Relaxed structures: Fm-3m NiSi2(110) on F-43m BeSe(110)

1 cell of NiSi2(110) on 1 of BeSe(110), with [1-10] along [1-10]; the film is strained by −4.1% and −4.1% in the plane and +4.0% along its normal. The learned potential PET-MAD placed the film on the substrate, for up to three pairs of terminations. DFT then relaxed up to 6 Å on each side of the interface, with the rest of the substrate held and the rest of the film rigid, and the same atoms of each slab alone.

The interface (10 Be, 7 Ni, 10 Se and 14 Si atoms), relaxed in r2SCAN+rVV10:
41
Lattice="3.6455 0 0 0 5.1555 0 0 0 44.8" pbc="T T F"
Se 0.002 1.208 7.201
Be 1.825 2.209 7.749
Be 0.003 0.011 9.079
Se 1.824 3.871 9.141
Se 0.001 1.28 10.948
Be 1.824 2.573 10.97
Be 0 0 12.77
Se 1.823 3.867 12.77
Se 0 1.289 14.592
Be 1.823 2.578 14.592
Be 0 0 16.415
Se 1.823 3.867 16.415
Se 0 1.289 18.238
Be 1.823 2.578 18.238
Se 1.823 3.879 20.03
Be 0.001 0.004 20.06
Be 1.824 2.574 21.816
Se 0.001 1.311 21.888
Se 1.824 3.884 23.574
Be 0.002 5.151 23.69
Si 0.003 1.47 25.785
Ni 1.826 2.864 25.846
Si 0.003 4.21 26.049
Si 1.826 1.672 27.774
Si 1.826 4.14 27.816
Ni 0.003 0.355 27.933
Si 0.003 1.597 29.836
Ni 1.826 2.925 29.81
Si 0.003 4.259 29.852
Ni 0.003 0.353 31.795
Si 1.827 1.685 31.796
Si 1.825 4.176 31.794
Si 0.003 1.616 33.731
Ni 1.825 2.932 33.733
Si 0.003 4.247 33.733
Ni 0.004 0.356 35.589
Si 1.827 1.68 35.743
Si 1.827 4.189 35.739
Ni 1.828 2.937 37.591
Si 0.006 1.55 37.702
Si 0.006 4.322 37.702

The strained slab of Fm-3m NiSi2(110) alone (7 Ni and 14 Si atoms), relaxed in r2SCAN+rVV10:
21
Lattice="3.6455 0 0 0 5.1555 0 0 0 25.6" pbc="T T F"
Si 0.006 1.57 6.877
Ni 1.829 2.955 6.943
Si 0.006 4.341 6.876
Si 1.828 1.711 8.812
Si 1.828 4.2 8.812
Ni 0.006 0.377 8.961
Si 0.005 1.628 10.844
Ni 1.828 2.955 10.838
Si 0.005 4.283 10.844
Ni 0.005 0.378 12.8
Si 1.828 1.71 12.801
Si 1.827 4.201 12.799
Si 0.004 1.641 14.736
Ni 1.826 2.957 14.739
Si 0.005 4.272 14.738
Ni 0.005 0.381 16.594
Si 1.829 1.705 16.748
Si 1.829 4.214 16.744
Ni 1.829 2.962 18.596
Si 0.008 1.575 18.707
Si 0.008 4.347 18.707
